Relaxed structures from a DFT study of these cases:
- an inhibitor layer of butanal (bound by butanal → C4H7O* + ½ H2) on bare Mo(110)
- a full inhibitor layer of butanal (bound by butanal → C4H7O* + ½ H2) on bare Mo(110)

They can include metastable forms and reference structures, such as a clean host or a free molecule. Learned potentials proposed many of the starting structures, and made any amorphous part.

A slab (C32H56Mo88O8), relaxed in r2SCAN+rVV10 with the first 44 atoms held:
184
Lattice="12.9631 0 0 -6.1003 11.8623 0 0 0 27.5" pbc="T T F"
Mo 6.482 0 6
Mo 9.15 0.539 6
Mo 11.819 1.078 6
Mo 1.525 1.618 6
Mo 4.194 2.157 6
Mo 6.863 2.696 6
Mo 9.532 3.235 6
Mo -0.762 3.774 6
Mo 1.906 4.314 6
Mo 4.575 4.853 6
Mo 7.244 5.392 6
Mo -3.05 5.931 6
Mo -0.381 6.47 6
Mo 2.288 7.01 6
Mo 4.957 7.549 6
Mo 7.625 8.088 6
Mo -2.669 8.627 6
Mo 0 9.166 6
Mo 2.669 9.706 6
Mo 5.338 10.245 6
Mo -4.957 10.784 6
Mo -2.288 11.323 6
Mo 0 0 8.223
Mo 2.669 0.539 8.223
Mo 5.338 1.078 8.223
Mo 8.007 1.618 8.223
Mo 10.676 2.157 8.223
Mo 0.381 2.696 8.223
Mo 3.05 3.235 8.223
Mo 5.719 3.774 8.223
Mo 8.388 4.314 8.223
Mo -1.906 4.853 8.223
Mo 0.763 5.392 8.223
Mo 3.431 5.931 8.223
Mo 6.1 6.47 8.223
Mo 8.769 7.01 8.223
Mo -1.525 7.549 8.223
Mo 1.144 8.088 8.223
Mo 3.813 8.627 8.223
Mo 6.482 9.166 8.223
Mo -3.813 9.706 8.223
Mo -1.144 10.245 8.223
Mo 1.525 10.784 8.223
Mo 4.194 11.323 8.223
Mo 1.519 1.587 10.443
Mo 4.176 2.169 10.427
Mo 9.542 3.225 10.378
Mo 9.897 5.911 10.414
Mo 2.295 7.026 10.441
Mo -2.647 8.616 10.442
Mo 0.005 9.19 10.405
Mo -4.959 10.766 10.422
Mo 6.471 0 10.455
Mo 9.128 0.519 10.49
Mo 11.821 1.063 10.463
Mo 6.87 2.693 10.501
Mo -0.749 3.768 10.466
Mo 1.898 4.307 10.48
Mo 4.6 4.854 10.492
Mo 7.25 5.39 10.493
Mo -0.374 6.462 10.474
Mo 4.964 7.558 10.493
Mo 7.644 8.099 10.458
Mo 2.676 9.724 10.47
Mo 5.325 10.232 10.461
Mo -2.305 11.321 10.455
Mo 10.634 2.154 12.512
Mo -1.51 7.54 12.506
Mo -0.029 0.08 12.631
Mo 2.673 0.527 12.567
Mo 7.959 1.756 12.618
Mo 2.956 3.161 12.584
Mo -1.919 4.76 12.614
Mo 3.421 5.939 12.609
Mo 8.821 6.994 12.623
Mo 1.145 8.036 12.615
Mo -1.151 10.206 12.576
Mo 5.274 1.103 12.668
Mo 5.573 3.821 12.705
Mo 8.527 4.314 12.674
Mo 0.768 5.442 12.688
Mo 6.264 6.542 12.688
Mo 3.775 8.569 12.711
Mo 6.541 9.112 12.657
Mo -3.825 9.638 12.692
Mo 1.516 10.73 12.674
Mo 0.411 2.672 12.768
Mo 4.24 11.356 12.75
O 7.041 0.469 14.042
O 3.881 4.311 14.074
O -0.393 4.355 14.134
O 10.406 0.973 14.28
O 6.309 5.107 14.259
O 3.64 7.191 14.329
O 3.007 10.519 14.285
O -3.829 8.315 14.352
C 11.594 0.309 14.531
H -0.745 10.522 14.506
C -1.239 11.567 14.514
C -0.159 1.144 14.642
C 7.624 4.767 14.613
C 1.2 6.979 14.622
C 2.411 7.783 14.576
C 7.954 8.992 14.616
C 5.851 0.72 14.712
H 6.821 2.87 14.667
C 7.824 3.319 14.685
C 6.701 8.232 14.73
H -0.529 2.182 14.75
H 1.463 5.914 14.807
H 6.948 7.168 14.859
H -3.362 11.457 14.88
H 2.485 8.589 15.299
H 5.403 11.406 15.299
C 3.859 4.412 15.436
H -2.477 5.012 15.435
H 8.049 5.416 15.382
H 0.059 8.585 15.446
H -4.868 9.788 15.35
C -2.423 11.612 15.445
C -0.499 4.421 15.5
H -0.788 7.061 15.478
H 5.915 1.369 15.582
C 0.194 7.517 15.636
C 2.93 10.801 15.609
H 8.656 1.651 15.734
H 2.419 2.952 15.682
H 4.778 8.453 15.718
H 1.622 1.29 15.844
C 8.614 2.736 15.845
H 9.653 3.068 15.828
H 4.54 5.163 15.821
C 0.652 0.801 15.884
H 3.619 0.754 15.875
C 5.829 8.666 15.905
H 0.885 10.476 15.861
H -5.242 11.59 15.892
H 0.425 4.182 16.023
H 5.917 9.751 16.027
C -1.641 4.756 16.091
H -2.369 9.554 16.126
H 3.875 11.06 16.07
C 3.058 3.669 16.193
C 1.82 10.735 16.346
C -2.355 10.562 16.551
H 6.154 6.893 17.107
C 0.666 7.31 17.074
H -1.436 10.68 17.133
C -0.065 1.178 17.181
H -0.263 2.251 17.225
H 6.906 2.757 17.19
C 7.954 3.077 17.183
H 1.63 7.799 17.235
C 6.268 7.978 17.197
H -3.202 10.656 17.235
H 11.934 0.668 17.261
H 0.796 6.247 17.295
H 7.961 4.151 17.382
H 9.319 6.094 17.419
H 7.321 8.183 17.414
C -1.87 4.856 17.562
H -2.159 7.013 17.61
C 3.021 3.737 17.684
H -0.042 7.724 17.796
C 1.756 11.044 17.808
H 10.539 3.973 17.905
C -2.675 6.105 17.923
H 7.147 0.009 17.958
H 9.624 0.426 17.99
H 2.906 1.591 18.02
H 8.457 2.577 18.015
H 1.995 3.937 18.023
H 3.628 4.582 18.026
H 0.529 0.904 18.057
H 4.546 2.24 18.064
H -0.915 4.844 18.096
H 5.673 8.308 18.053
C 3.509 2.444 18.341
H 1.309 10.191 18.335
H 3.806 10.586 18.365
C 3.085 11.403 18.457
H -2.856 6.163 18.998
H 3.451 2.505 19.429
H 2.952 11.616 19.518
